Relaxed structures from a DFT study of an O vacancy near the interface of amorphous HfO2 on amorphous In3GaZn2O8

They can include metastable forms and reference structures, such as a clean host or a free molecule. Learned potentials proposed many of the starting structures, and made any amorphous part.

A reaction's end (Ga10HHf40In30O159Zn20, charge +1), relaxed in r2SCAN:
260
Lattice="11 0 0 0 11 0 0 0 26.6804" pbc="T T T"
O 7.892 0.98 0.002
In 1.694 9.253 0.236
O 4.338 5.747 0.332
O 5.005 0.077 0.497
Ga 0.831 4.104 0.749
O 3.441 8.268 0.711
O 10.492 5.405 0.931
Zn 5.019 1.947 1.04
In 9.619 1.869 0.954
O 0.4 7.793 1.13
O 6.993 5.346 1.435
Zn 6.894 7.434 1.424
O 7.424 9.653 1.429
O 8.844 7.366 1.594
In 9.578 9.428 1.778
In 1.858 0.97 1.915
O 0.559 2.63 1.93
In 4.814 9.527 1.881
O 0.648 10.243 1.864
O 1.925 5.084 1.983
Zn 7.174 0.491 2.052
In 3.638 6.538 2.104
O 3.515 2.223 2.345
In 8.869 5.288 2.356
Ga 0.707 6.473 2.427
O 9.172 0.455 2.497
O 6.369 2.346 2.484
Zn 5.888 4.188 2.454
O 9.11 3.22 2.788
O 5.362 7.655 2.763
O 3.084 10.445 2.905
Zn 2.993 3.839 3.272
O 2.097 7.366 3.311
O 5.756 10.802 3.343
O 4.567 5.068 3.495
In 1.488 9.28 3.646
Zn 4.23 0.946 3.711
O 10.472 5.969 3.689
Zn 7.687 2.386 3.926
O 10.236 9.127 3.884
In 10.971 3.366 3.997
O 0.648 1.264 4.297
O 7.867 5.702 4.256
In 9.882 0.144 4.518
In 5.764 6.622 4.667
In 9.178 7.447 4.66
O 1.833 3.967 4.778
O 7.215 8.208 4.92
O 7.917 0.636 5.012
In 6.359 10.012 5.199
O 3.49 1.405 5.39
O 7.033 3.133 5.638
O 9.765 3.631 5.657
O 3.827 6.969 5.694
O 1.795 9.337 5.729
Ga 8.08 4.684 5.842
In 1.565 1.096 6.221
In 2.622 5.242 6.21
O 6.306 5.542 6.374
O 10.591 0.046 6.54
Ga 3.195 8.45 6.535
Ga 4.35 0.315 6.611
O 9.84 7.962 6.561
In 7.687 1.53 6.916
Zn 5.501 3.591 6.866
Zn 0.247 9.193 6.978
O 5.602 1.502 7.373
O 8.826 5.298 7.446
O 7.229 10.346 7.355
O 3.839 4.237 7.506
O 1.029 5.519 7.471
H 6.355 10.738 7.538
O 2.881 0.116 7.705
In 10.591 3.964 7.665
O 0.91 2.212 7.923
Ga 9.16 7.023 7.951
O 9.115 2.31 8.109
Zn 6.364 6.057 8.197
O 2.883 8.074 8.285
In 10.377 0.589 8.6
O 6.354 4.059 8.786
O 7.565 7.511 8.796
O 0.547 9.754 8.851
Zn 1.479 6.681 8.999
O 10.442 7.01 9.277
In 7.127 9.541 9.324
Zn 5.424 1.255 9.384
Zn 2.117 2.032 9.413
In 2.705 9.82 9.486
In 4.341 4.442 9.572
O 5.079 10.312 9.63
O 7.303 1.209 9.744
In 8.024 3.341 9.782
O 10.063 4.226 9.797
O 9.115 10.022 9.754
O 4.014 2.417 9.872
O 5.294 6.407 9.863
O 2.668 5.616 10.236
Ga 10.573 8.776 10.267
O 10.468 1.21 10.542
O 2.331 0.468 10.677
O 1.358 7.97 10.716
Ga 9.82 5.894 10.779
In 7.001 6.974 11.116
In 3.748 7.185 11.12
O 1.669 2.956 11.198
O 8.032 5.211 11.187
In 8.574 0.59 11.294
O 9.18 7.639 11.321
O 6.663 9.009 11.327
In 10.622 3.038 11.635
O 3.546 9.16 11.574
Ga 5.167 10.1 11.628
O 8.518 2.686 11.8
Zn 0.819 0.377 11.868
In 3.596 1.905 11.934
O 4.068 4.051 12.092
In 2.045 4.781 12.127
O 10.838 9.681 12.067
O 5.453 0.876 12.247
O 10.884 5.231 12.18
O 5.362 6.741 12.575
In 1.35 8.331 12.801
Zn 8.055 4.187 12.941
In 9.135 8.777 13.091
O 8.104 10.687 13.065
O 10.816 1.486 13.157
O 2.592 6.58 13.193
Ga 4.966 5.078 13.291
O 2.583 0.958 13.527
O 5.206 9.844 13.691
O 6.394 4.085 13.813
O 10.709 7.497 13.877
O 1.22 3.906 13.956
O 7.726 7.63 14.02
Zn 5.882 8.037 14.01
Hf 6.36 0.424 14.246
Zn 3.375 10.36 14.346
O 9.216 4.574 14.423
Hf 10.982 5.584 14.392
Zn 9.772 0.694 14.682
Hf 1.175 2.007 14.703
O 2.247 8.756 14.681
O 4.301 5.279 15.02
O 5.192 1.926 15.098
O 8.071 0.447 15.413
Hf 3.144 6.987 15.369
O 0.479 10.927 15.375
Zn 8.285 6.71 15.569
O 10.434 2.408 15.674
O 4.905 7.968 15.685
Hf 5.815 3.896 15.791
O 1.489 5.907 15.841
O 2.461 2.373 16.225
O 5.844 10.759 16.182
O 9.999 5.955 16.26
O 3.105 10.721 16.287
O 7.48 2.81 16.389
Hf 9.261 3.857 16.441
O 6.935 5.462 16.386
Hf 1.357 9.733 16.679
Hf 4.332 1.2 16.858
O 7.649 7.958 17.032
Hf 5.817 8.94 17.213
Hf 7.79 0.928 17.339
O 2.509 7.831 17.293
O 4.644 3.41 17.355
O 10.803 8.294 17.374
O 0.139 4.114 17.594
Hf 0.643 6.42 17.664
O 9.484 10.695 17.663
Hf 2.023 3.321 17.912
O 8.625 4.657 18.217
O 5.941 1.28 18.319
O 9.241 2.091 18.254
Hf 9.043 8.817 18.332
Hf 7.073 6.026 18.353
O 5.31 7.397 18.438
O 4.489 9.916 18.525
O 7.227 10.034 18.527
O 1.288 10.675 18.474
O 3.356 1.879 18.674
O 2.184 5.188 18.72
O 0.893 2.144 19.127
Hf 10.484 0.573 19.235
Hf 5.232 3.003 19.444
Hf 10.05 3.689 19.439
O 5.981 4.819 19.352
Hf 3.595 8.159 19.362
O 10.675 5.881 19.504
O 8.342 7.201 19.486
O 1.479 7.727 19.738
O 10.008 9.493 19.998
Hf 5.902 10.716 20.042
Hf 2.498 0.676 20.09
O 6.823 2.436 20.505
Hf 1.525 5.789 20.64
O 4.514 1.052 20.727
O 9.82 1.953 20.714
O 8.713 4.513 20.738
O 3.619 6.593 20.651
O 2.716 9.71 20.732
O 5.089 9.056 20.917
O 0.635 0.19 21.008
O 0.486 4.003 21.039
O 4.274 3.701 21.132
Hf 9.291 6.361 21.137
Hf 0.698 9.081 21.19
O 7.341 10.682 21.385
O 2.294 1.935 21.711
O 0.094 6.992 21.886
Hf 7.485 3.484 21.989
Hf 0.316 2.155 22.078
O 8.024 7.627 22.089
Hf 4.394 5.505 22.204
O 6.408 5.207 22.383
O 2.256 5.649 22.535
Hf 4.14 2.165 22.644
Hf 3.897 9.145 22.584
Hf 8.199 9.54 22.663
O 1.953 8.572 22.821
O 10.209 9.421 22.796
O 4.184 0.046 23.105
O 8.86 5.383 23.087
O 6.177 2.372 23.258
O 8.873 2.622 23.295
O 4.785 7.374 23.273
O 4.026 4.071 23.616
O 0.597 0.686 23.721
O 0.421 3.265 23.812
Hf 7.259 6.588 23.794
Hf 1.338 6.874 23.821
O 7.259 8.646 24.261
O 8.592 10.928 24.274
Hf 9.713 4.219 24.548
O 3.2 1.857 24.552
Hf 7.495 1.731 24.692
Hf 10.498 10.266 24.684
O 6.122 0.193 24.922
O 10.927 5.915 24.918
O 3.73 9.21 24.851
O 5.755 5.812 24.998
O 2.79 6.308 25.055
Hf 4.109 0.135 25.243
O 0.571 8.512 25.228
Hf 1.158 1.917 25.26
O 8.052 3.517 25.525
O 8.396 6.272 25.5
Hf 3.852 4.326 25.586
Hf 4.473 7.386 25.569
Hf 7.285 9.877 26.034
O 10.807 0.603 26.193
O 10.606 3.153 26.207
O 9.291 9.153 26.203
O 5.317 3.164 26.29
O 2.174 3.508 26.302
Zn 6.766 4.72 26.309
Hf 10.024 7.119 26.362
O 2.346 0.31 26.479
O 5.998 8.328 26.561

A reaction's end (Ga10HHf40In30O159Zn20, charge +1), relaxed in r2SCAN:
260
Lattice="11 0 0 0 11 0 0 0 26.6804" pbc="T T T"
O 4.372 5.748 0.325
In 1.738 9.264 0.264
O 5.078 0.049 0.526
Ga 0.871 4.078 0.748
O 3.486 8.265 0.716
In 9.678 1.837 0.949
O 10.552 5.401 0.917
Zn 5.034 1.913 1.107
O 0.42 7.798 1.132
O 7.028 5.312 1.42
Zn 6.924 7.387 1.422
O 7.44 9.65 1.472
O 8.875 7.336 1.584
In 9.631 9.384 1.793
O 0.625 2.609 1.921
In 4.885 9.51 1.923
O 0.722 10.219 1.921
In 1.917 0.95 2.014
O 1.973 5.045 1.988
Zn 7.239 0.495 2.071
In 3.678 6.519 2.098
In 8.908 5.259 2.33
Ga 0.75 6.447 2.393
O 9.261 0.408 2.46
O 3.602 2.144 2.498
O 6.471 2.307 2.459
Zn 5.95 4.139 2.456
O 9.191 3.202 2.745
O 5.402 7.626 2.765
O 3.163 10.386 2.939
Zn 3.048 3.824 3.292
O 2.132 7.322 3.294
O 4.62 5.036 3.46
O 5.822 10.75 3.476
O 10.541 5.895 3.668
In 1.558 9.23 3.695
Zn 4.251 0.826 3.893
Zn 7.782 2.444 3.925
O 10.26 9.082 3.89
In 0.029 3.397 3.992
O 7.904 5.627 4.228
O 0.794 1.278 4.26
In 10.04 0.155 4.47
In 5.761 6.577 4.658
In 9.268 7.346 4.668
O 1.903 3.891 4.817
O 8.116 0.75 4.928
O 7.295 8.076 4.882
In 6.869 10.009 5.068
O 3.616 0.974 5.635
O 7.024 3.108 5.615
O 9.786 3.648 5.622
O 3.822 6.902 5.68
Ga 8.075 4.642 5.837
O 1.813 9.253 5.757
In 1.612 1.111 6.242
In 2.578 5.266 6.228
O 6.3 5.505 6.354
H 4.527 9.528 6.4
O 10.676 0.034 6.496
Ga 3.291 8.429 6.547
O 9.859 7.934 6.563
In 7.564 1.468 6.924
Zn 5.461 3.614 6.86
Zn 0.281 9.165 6.973
O 7.213 10.39 7.046
Ga 4.334 0.278 7.251
O 5.537 1.688 7.433
O 8.796 5.291 7.443
O 0.952 5.539 7.438
O 3.793 4.263 7.52
In 10.549 3.96 7.652
O 0.829 2.259 7.899
Ga 9.12 7.025 7.939
O 2.618 0.294 7.96
O 9.035 2.313 8.065
Zn 6.316 6.056 8.167
O 2.766 8.062 8.269
In 10.308 0.599 8.53
O 7.503 7.553 8.718
O 6.306 4.099 8.823
O 0.431 9.742 8.863
O 4.931 10.417 8.915
Zn 1.415 6.694 8.957
In 6.976 9.678 8.968
O 10.382 7.018 9.308
Zn 2.086 1.922 9.356
Zn 5.421 1.347 9.466
In 2.549 9.779 9.525
In 4.28 4.452 9.572
O 8.983 10.026 9.649
O 7.259 1.171 9.687
In 7.989 3.353 9.744
O 10.008 4.232 9.798
O 5.222 6.438 9.811
O 3.949 2.42 9.892
O 2.594 5.637 10.216
Ga 10.431 8.805 10.236
O 10.387 1.18 10.508
O 1.353 8.052 10.727
O 2.268 0.446 10.761
Ga 9.746 5.899 10.787
In 6.954 7.087 10.962
O 6.523 9.147 11
In 3.69 7.21 11.072
In 8.487 0.529 11.228
O 1.612 2.959 11.188
O 7.957 5.269 11.167
O 9.084 7.678 11.322
O 3.621 9.215 11.427
In 10.565 3.016 11.588
Zn 0.711 0.37 11.844
O 8.455 2.674 11.761
Ga 5.184 10.083 11.804
In 3.513 1.915 11.927
O 10.728 9.683 12.049
O 4.031 4.087 12.062
In 1.994 4.794 12.094
O 5.404 0.885 12.206
O 10.831 5.25 12.177
O 5.357 6.804 12.522
In 1.269 8.336 12.799
Zn 8.025 4.208 12.894
O 7.963 10.65 13.003
In 9.082 8.79 13.114
O 10.801 1.495 13.164
Ga 4.958 5.123 13.233
O 2.562 6.607 13.159
O 2.614 1.011 13.591
O 5.193 9.836 13.72
O 6.369 4.118 13.785
O 1.209 3.934 13.949
O 10.657 7.504 13.884
Zn 5.839 7.984 14.049
O 7.691 7.683 14.085
Hf 6.367 0.442 14.265
O 9.182 4.568 14.41
Hf 10.943 5.581 14.376
Zn 3.336 10.39 14.38
O 2.228 8.778 14.642
Zn 9.804 0.72 14.726
Hf 1.181 2.047 14.692
O 4.299 5.32 14.977
O 5.19 1.94 15.09
Hf 3.108 6.999 15.337
O 8.088 0.444 15.389
O 0.497 10.94 15.388
Zn 8.28 6.722 15.591
O 10.438 2.426 15.684
O 4.863 7.987 15.705
Hf 5.802 3.921 15.763
O 1.465 5.918 15.818
O 2.459 2.387 16.23
O 5.86 10.776 16.182
O 9.983 5.952 16.253
O 3.114 10.72 16.318
O 7.468 2.81 16.365
Hf 9.243 3.863 16.437
O 6.923 5.469 16.389
Hf 1.353 9.739 16.704
Hf 4.332 1.225 16.859
O 7.636 7.961 17.055
Hf 5.806 8.947 17.223
Hf 7.788 0.933 17.332
O 4.651 3.423 17.343
O 2.474 7.839 17.267
O 10.788 8.297 17.382
O 0.136 4.126 17.593
Hf 0.642 6.426 17.655
O 9.482 10.701 17.664
Hf 2.016 3.33 17.916
O 8.62 4.662 18.214
O 5.942 1.291 18.315
O 9.228 2.098 18.251
Hf 9.037 8.823 18.348
Hf 7.072 6.032 18.36
O 5.307 7.403 18.444
O 4.495 9.919 18.537
O 7.226 10.049 18.53
O 1.284 10.679 18.489
O 3.359 1.894 18.68
O 2.187 5.2 18.712
O 0.887 2.149 19.125
Hf 10.478 0.579 19.243
Hf 5.238 3.012 19.446
Hf 10.052 3.695 19.436
O 5.977 4.829 19.36
Hf 3.609 8.167 19.393
O 10.683 5.889 19.504
O 8.345 7.202 19.496
O 1.498 7.737 19.747
O 10.011 9.501 20.006
Hf 2.5 0.688 20.1
Hf 5.907 10.72 20.052
O 6.826 2.437 20.508
Hf 1.535 5.792 20.643
O 4.518 1.052 20.73
O 9.82 1.961 20.712
O 8.714 4.516 20.73
O 3.633 6.586 20.658
O 2.724 9.726 20.747
O 5.088 9.05 20.917
O 0.634 0.2 21.013
O 0.489 4.007 21.038
O 4.283 3.698 21.138
Hf 9.307 6.357 21.142
Hf 0.71 9.086 21.199
O 7.34 10.668 21.401
O 2.301 1.937 21.724
O 0.114 6.99 21.885
Hf 7.507 3.475 21.994
Hf 0.317 2.157 22.089
O 8.043 7.618 22.098
Hf 4.413 5.498 22.212
O 6.428 5.197 22.388
O 2.273 5.64 22.536
Hf 3.915 9.147 22.603
Hf 4.16 2.157 22.651
Hf 8.218 9.53 22.673
O 1.972 8.573 22.828
O 10.233 9.406 22.8
O 4.218 0.044 23.119
O 8.882 5.366 23.084
O 6.206 2.36 23.264
O 8.917 2.608 23.284
O 4.805 7.372 23.278
O 4.053 4.06 23.623
O 0.619 0.677 23.727
O 0.455 3.257 23.82
Hf 7.286 6.577 23.804
Hf 1.369 6.869 23.826
O 7.288 8.638 24.273
O 8.63 10.916 24.27
Hf 9.745 4.208 24.548
O 3.228 1.841 24.558
Hf 7.538 1.707 24.686
Hf 10.531 10.249 24.691
O 6.158 0.181 24.931
O 10.954 5.908 24.907
O 3.764 9.212 24.862
O 5.78 5.796 24.998
O 2.821 6.306 25.056
O 0.605 8.504 25.243
Hf 4.15 0.133 25.268
Hf 1.199 1.895 25.27
O 8.071 3.503 25.506
O 8.431 6.259 25.497
Hf 3.883 4.321 25.593
Hf 4.504 7.385 25.579
Hf 7.312 9.871 26.062
O 10.868 0.565 26.204
O 10.632 3.131 26.204
O 9.313 9.144 26.216
O 5.309 3.143 26.347
O 2.203 3.505 26.289
Zn 6.778 4.681 26.305
Hf 10.058 7.113 26.353
O 2.408 0.32 26.522
O 6.047 8.302 26.57
O 7.948 0.958 26.667

A reaction's end (Ga10HHf40In30O159Zn20, charge +1), relaxed in r2SCAN:
260
Lattice="11 0 0 0 11 0 0 0 26.6804" pbc="T T T"
O 7.908 0.989 0.048
O 4.354 5.782 0.338
In 1.706 9.309 0.274
O 5.032 0.056 0.577
Ga 0.862 4.079 0.745
O 3.461 8.315 0.745
O 10.538 5.407 0.921
In 9.674 1.833 0.965
Zn 5.003 1.931 1.029
O 0.396 7.825 1.15
O 7.001 5.34 1.432
Zn 6.908 7.477 1.464
O 7.466 9.632 1.461
O 8.863 7.339 1.594
In 9.629 9.393 1.799
O 0.704 10.248 1.937
O 0.603 2.64 1.965
O 1.958 5.074 1.956
In 4.761 9.58 2.033
Zn 7.241 0.442 2.143
In 3.659 6.561 2.104
In 1.889 0.97 2.215
In 8.88 5.277 2.332
O 3.565 2.239 2.424
Zn 5.918 4.189 2.445
Ga 0.714 6.445 2.386
O 9.241 0.422 2.498
O 6.274 2.301 2.688
O 9.124 3.209 2.727
O 5.37 7.677 2.775
O 3.097 10.404 3.101
Zn 2.993 3.9 3.264
O 2.095 7.293 3.321
O 4.59 5.074 3.475
O 5.832 10.76 3.492
O 10.515 5.884 3.673
In 1.485 9.184 3.71
Zn 4.781 1.399 3.771
O 10.242 9.078 3.9
Zn 7.831 2.444 3.981
In 0.002 3.432 4.001
O 7.883 5.643 4.24
O 0.736 1.279 4.293
In 9.953 0.131 4.528
H 3.337 0.116 4.661
In 5.749 6.614 4.67
In 9.219 7.367 4.678
O 1.89 3.921 4.821
O 8.02 0.717 4.949
O 7.262 8.124 4.884
O 3.583 0.869 5.263
In 6.617 9.991 5.264
O 9.74 3.622 5.614
O 6.998 3.103 5.652
O 3.838 6.974 5.687
O 1.846 9.325 5.757
Ga 8.037 4.655 5.854
In 1.587 1.079 6.25
In 2.595 5.324 6.216
O 6.287 5.515 6.356
O 10.665 0.009 6.512
Ga 3.411 8.558 6.537
O 9.897 7.903 6.561
Zn 5.446 3.56 6.855
In 7.556 1.438 6.956
Zn 0.321 9.137 6.976
O 7.448 10.338 7.134
Ga 4.428 10.905 7.121
O 5.454 1.496 7.24
O 8.799 5.282 7.447
O 0.965 5.516 7.441
O 3.787 4.239 7.483
In 10.551 3.943 7.645
O 2.736 0.295 7.825
O 0.837 2.229 7.894
Ga 9.141 7.015 7.943
O 9.043 2.306 8.066
Zn 6.32 6.042 8.167
O 2.781 8.077 8.233
In 10.28 0.564 8.539
O 7.524 7.518 8.739
O 6.292 4.033 8.767
Zn 1.437 6.7 8.942
O 0.459 9.745 8.859
In 7.012 9.634 9.012
O 4.955 10.33 8.964
Zn 5.366 1.288 9.303
Zn 2.105 1.938 9.331
O 10.403 7.012 9.306
In 4.279 4.441 9.548
In 2.588 9.781 9.49
O 7.22 1.179 9.65
In 7.984 3.347 9.735
O 9.01 10.011 9.703
O 10.016 4.221 9.788
O 5.244 6.402 9.816
O 3.968 2.408 9.857
O 2.61 5.631 10.204
Ga 10.473 8.793 10.249
O 10.38 1.174 10.506
O 2.278 0.446 10.702
O 1.366 8.037 10.719
Ga 9.763 5.886 10.78
In 6.972 7.061 10.983
O 6.55 9.119 11.042
In 3.707 7.2 11.07
In 8.457 0.542 11.216
O 1.628 2.947 11.17
O 7.967 5.243 11.152
O 9.108 7.653 11.33
O 3.624 9.206 11.432
In 10.574 3.005 11.575
O 8.454 2.665 11.749
Zn 0.727 0.368 11.818
Ga 5.192 10.071 11.801
In 3.542 1.9 11.898
O 4.043 4.069 12.05
In 2.006 4.779 12.084
O 10.766 9.672 12.059
O 5.421 0.869 12.218
O 10.842 5.227 12.171
O 5.368 6.785 12.524
In 1.291 8.321 12.797
Zn 8.033 4.193 12.894
O 7.986 10.655 13.005
In 9.101 8.788 13.106
O 10.818 1.492 13.152
Ga 4.961 5.104 13.232
O 2.58 6.592 13.15
O 2.619 0.995 13.558
O 5.203 9.823 13.724
O 6.376 4.104 13.783
O 1.229 3.925 13.943
O 10.674 7.487 13.877
Zn 5.853 7.974 14.047
O 7.707 7.681 14.079
Hf 6.376 0.431 14.266
O 9.189 4.561 14.407
Hf 10.955 5.567 14.373
Zn 3.344 10.384 14.37
O 2.242 8.765 14.644
Zn 9.811 0.718 14.709
Hf 1.196 2.035 14.682
O 4.306 5.306 14.976
O 5.199 1.929 15.094
Hf 3.12 6.989 15.341
O 8.099 0.439 15.39
O 0.505 10.935 15.383
Zn 8.291 6.715 15.585
O 10.452 2.425 15.673
O 4.877 7.972 15.706
Hf 5.811 3.911 15.764
O 1.475 5.908 15.819
O 2.467 2.376 16.228
O 5.872 10.769 16.188
O 9.993 5.942 16.252
O 3.122 10.714 16.31
O 7.479 2.803 16.367
Hf 9.254 3.855 16.438
O 6.934 5.461 16.387
Hf 1.361 9.735 16.701
Hf 4.341 1.216 16.862
O 7.645 7.952 17.055
Hf 5.816 8.938 17.223
Hf 7.797 0.925 17.332
O 4.66 3.413 17.343
O 2.482 7.831 17.268
O 10.796 8.29 17.381
O 0.141 4.118 17.597
Hf 0.648 6.418 17.655
O 9.49 10.695 17.667
Hf 2.023 3.322 17.914
O 8.627 4.655 18.218
O 5.952 1.286 18.323
O 9.238 2.091 18.255
Hf 9.045 8.817 18.348
Hf 7.081 6.025 18.358
O 5.313 7.398 18.446
O 4.499 9.915 18.533
O 7.233 10.039 18.531
O 1.291 10.675 18.489
O 3.366 1.889 18.683
O 2.191 5.191 18.715
O 0.897 2.144 19.13
Hf 10.486 0.575 19.247
Hf 10.058 3.69 19.443
O 5.981 4.825 19.357
Hf 3.615 8.162 19.393
Hf 5.244 3.009 19.453
O 10.688 5.883 19.508
O 8.351 7.197 19.499
O 1.502 7.734 19.749
O 10.017 9.497 20.008
Hf 5.91 10.715 20.049
Hf 2.507 0.685 20.104
O 6.828 2.443 20.523
Hf 1.537 5.789 20.645
O 4.523 1.047 20.737
O 9.831 1.957 20.72
O 8.721 4.511 20.741
O 3.635 6.582 20.66
O 2.728 9.721 20.747
O 5.092 9.046 20.916
O 0.642 0.195 21.018
O 0.497 4.002 21.046
O 4.289 3.695 21.147
Hf 9.306 6.357 21.148
Hf 0.713 9.084 21.2
O 7.341 10.674 21.397
O 2.309 1.931 21.733
O 0.112 6.992 21.889
Hf 7.508 3.481 22.009
Hf 0.328 2.154 22.099
O 8.045 7.625 22.1
Hf 4.409 5.498 22.22
O 6.424 5.202 22.392
O 2.27 5.645 22.541
Hf 3.916 9.144 22.602
Hf 4.165 2.153 22.663
Hf 8.216 9.54 22.674
O 1.971 8.573 22.83
O 10.228 9.419 22.804
O 4.226 0.038 23.13
O 8.872 5.369 23.099
O 6.208 2.365 23.285
O 8.91 2.611 23.301
O 4.812 7.377 23.277
O 4.048 4.06 23.632
O 0.624 0.677 23.744
O 0.457 3.251 23.831
Hf 7.27 6.592 23.801
Hf 1.364 6.874 23.832
O 7.277 8.656 24.264
O 8.612 10.929 24.293
Hf 9.754 4.201 24.547
O 3.238 1.836 24.568
Hf 7.528 1.723 24.717
Hf 10.521 10.252 24.695
O 10.942 5.915 24.912
O 3.745 9.204 24.859
O 6.14 0.206 24.985
O 5.762 5.806 25
O 2.818 6.305 25.057
O 0.599 8.508 25.25
Hf 4.128 0.119 25.279
Hf 1.21 1.877 25.301
O 8.085 3.515 25.529
O 8.406 6.284 25.507
Hf 3.878 4.351 25.598
Hf 4.498 7.403 25.597
Hf 7.307 9.869 26.069
O 10.843 0.56 26.217
O 10.64 3.123 26.22
O 9.308 9.144 26.211
O 2.205 3.512 26.291
Zn 6.812 4.744 26.298
O 5.336 3.201 26.363
Hf 10.043 7.12 26.356
O 2.39 0.326 26.511
O 6.05 8.307 26.547
